Relaxed structures from a DFT study of these cases:
- P in place of one Mo atom in the top plane of the Mo(110) surface
- P in place of one Mo atom 2.1 Å below the Mo(110) surface
- P in place of one Mo atom 4.4 Å below the Mo(110) surface

They can include metastable forms, forms that only their symmetry keeps from distorting, and reference structures, such as a clean host or a free molecule. Many lattices were held, and may come from another functional. Learned potentials proposed many of the starting structures, and made any amorphous part.

A slab (47 Mo and 1 P atoms), relaxed in rev-vdW-DF2 with the first 16 atoms held:
48
Lattice="7.7127 0 0 -2.5709 7.2716 0 0 0 24.6" pbc="T T F"
Mo 0 0 5.5
Mo 2.571 0.909 5.5
Mo 5.142 1.818 5.5
Mo 0 2.727 5.5
Mo 2.571 3.636 5.5
Mo 5.142 4.545 5.5
Mo 0 5.454 5.5
Mo 2.571 6.363 5.5
Mo 3.856 0 7.727
Mo 6.427 0.909 7.727
Mo 1.286 1.818 7.727
Mo 3.856 2.727 7.727
Mo -1.286 3.636 7.727
Mo 1.286 4.545 7.727
Mo 3.856 5.454 7.727
Mo -1.286 6.363 7.727
Mo 2.569 0.91 9.948
Mo 0.002 2.725 9.948
Mo 5.142 1.818 9.966
Mo 2.571 3.637 9.959
Mo 5.142 4.545 9.955
Mo 0 5.454 9.966
Mo 2.571 6.362 9.955
Mo 5.141 7.271 9.959
Mo 6.426 0.914 12.18
Mo 1.285 1.818 12.198
Mo 3.858 2.721 12.181
Mo -1.286 3.636 12.186
Mo 1.28 4.544 12.18
Mo 3.856 5.454 12.182
Mo -1.28 6.363 12.181
Mo 1.287 7.271 12.187
Mo 2.581 0.902 14.434
Mo 5.142 1.818 14.437
Mo -0.01 2.734 14.434
Mo 2.577 3.644 14.419
Mo 5.144 4.543 14.411
Mo 0 5.453 14.437
Mo 2.569 6.364 14.411
Mo 5.136 7.263 14.419
Mo 6.451 0.883 16.522
Mo 1.286 1.817 16.549
Mo 3.833 2.752 16.521
Mo 1.317 4.531 16.521
P 3.858 5.452 16.534
Mo -1.317 6.376 16.521
Mo 3.841 0.011 16.566
Mo -1.271 3.625 16.567

A slab (47 Mo and 1 P atoms), relaxed in rev-vdW-DF2 with the first 16 atoms held:
48
Lattice="7.7127 0 0 -2.5709 7.2716 0 0 0 24.6" pbc="T T F"
Mo 0 0 5.5
Mo 2.571 0.909 5.5
Mo 5.142 1.818 5.5
Mo 0 2.727 5.5
Mo 2.571 3.636 5.5
Mo 5.142 4.545 5.5
Mo 0 5.454 5.5
Mo 2.571 6.363 5.5
Mo 3.856 0 7.727
Mo 6.427 0.909 7.727
Mo 1.286 1.818 7.727
Mo 3.856 2.727 7.727
Mo -1.286 3.636 7.727
Mo 1.286 4.545 7.727
Mo 3.856 5.454 7.727
Mo -1.286 6.363 7.727
Mo 7.71 0 9.954
Mo 2.571 0.909 9.959
Mo 5.144 1.817 9.954
Mo 0.005 2.724 9.956
Mo 2.57 3.638 9.954
Mo 5.142 4.545 9.971
Mo 0.001 5.452 9.954
Mo 2.566 6.366 9.956
Mo 3.85 0.004 12.185
Mo 6.427 0.909 12.179
Mo 1.292 1.813 12.185
Mo 3.86 2.732 12.185
Mo -1.285 3.636 12.165
Mo 1.285 4.545 12.179
Mo 3.856 5.454 12.164
Mo -1.289 6.358 12.185
P 2.571 0.909 14.367
Mo 5.142 1.829 14.401
Mo -0.02 2.741 14.397
Mo 2.582 3.64 14.401
Mo 5.142 4.545 14.409
Mo -0.011 5.45 14.401
Mo 2.591 6.349 14.397
Mo 5.142 7.26 14.402
Mo 1.277 1.824 16.434
Mo 1.294 7.265 16.434
Mo 6.427 0.909 16.515
Mo 3.882 2.762 16.484
Mo 1.286 4.544 16.515
Mo -1.31 6.327 16.484
Mo 6.412 3.646 16.583
Mo 3.872 5.443 16.583

A slab (47 Mo and 1 P atoms), relaxed in rev-vdW-DF2 with the first 16 atoms held:
48
Lattice="7.7127 0 0 -2.5709 7.2716 0 0 0 24.6" pbc="T T F"
Mo 0 0 5.5
Mo 2.571 0.909 5.5
Mo 5.142 1.818 5.5
Mo 0 2.727 5.5
Mo 2.571 3.636 5.5
Mo 5.142 4.545 5.5
Mo 0 5.454 5.5
Mo 2.571 6.363 5.5
Mo 3.856 0 7.727
Mo 6.427 0.909 7.727
Mo 1.286 1.818 7.727
Mo 3.856 2.727 7.727
Mo -1.286 3.636 7.727
Mo 1.286 4.545 7.727
Mo 3.856 5.454 7.727
Mo -1.286 6.363 7.727
Mo 0 2.727 9.946
Mo 5.141 4.545 9.946
Mo 0 0 9.965
Mo 2.568 0.911 9.951
Mo 5.142 1.818 9.95
Mo 2.571 3.636 9.965
Mo 0 5.453 9.95
Mo 2.573 6.361 9.951
P 3.856 0 12.033
Mo 6.404 0.907 12.163
Mo 1.266 1.831 12.177
Mo 3.862 2.704 12.163
Mo -1.286 3.636 12.168
Mo 1.28 4.567 12.163
Mo 3.875 5.441 12.177
Mo -1.262 6.365 12.163
Mo 0 0 14.391
Mo 2.571 0.909 14.382
Mo 5.14 1.816 14.403
Mo -0.004 2.73 14.396
Mo 2.57 3.636 14.391
Mo 5.145 4.542 14.396
Mo 0.001 5.456 14.403
Mo 2.57 6.363 14.382
Mo 3.857 -0.001 16.524
Mo 6.422 0.889 16.523
Mo 1.304 1.805 16.506
Mo 3.84 2.714 16.523
Mo -1.285 3.636 16.477
Mo 1.303 4.557 16.524
Mo 3.84 5.465 16.506
Mo -1.279 6.382 16.523
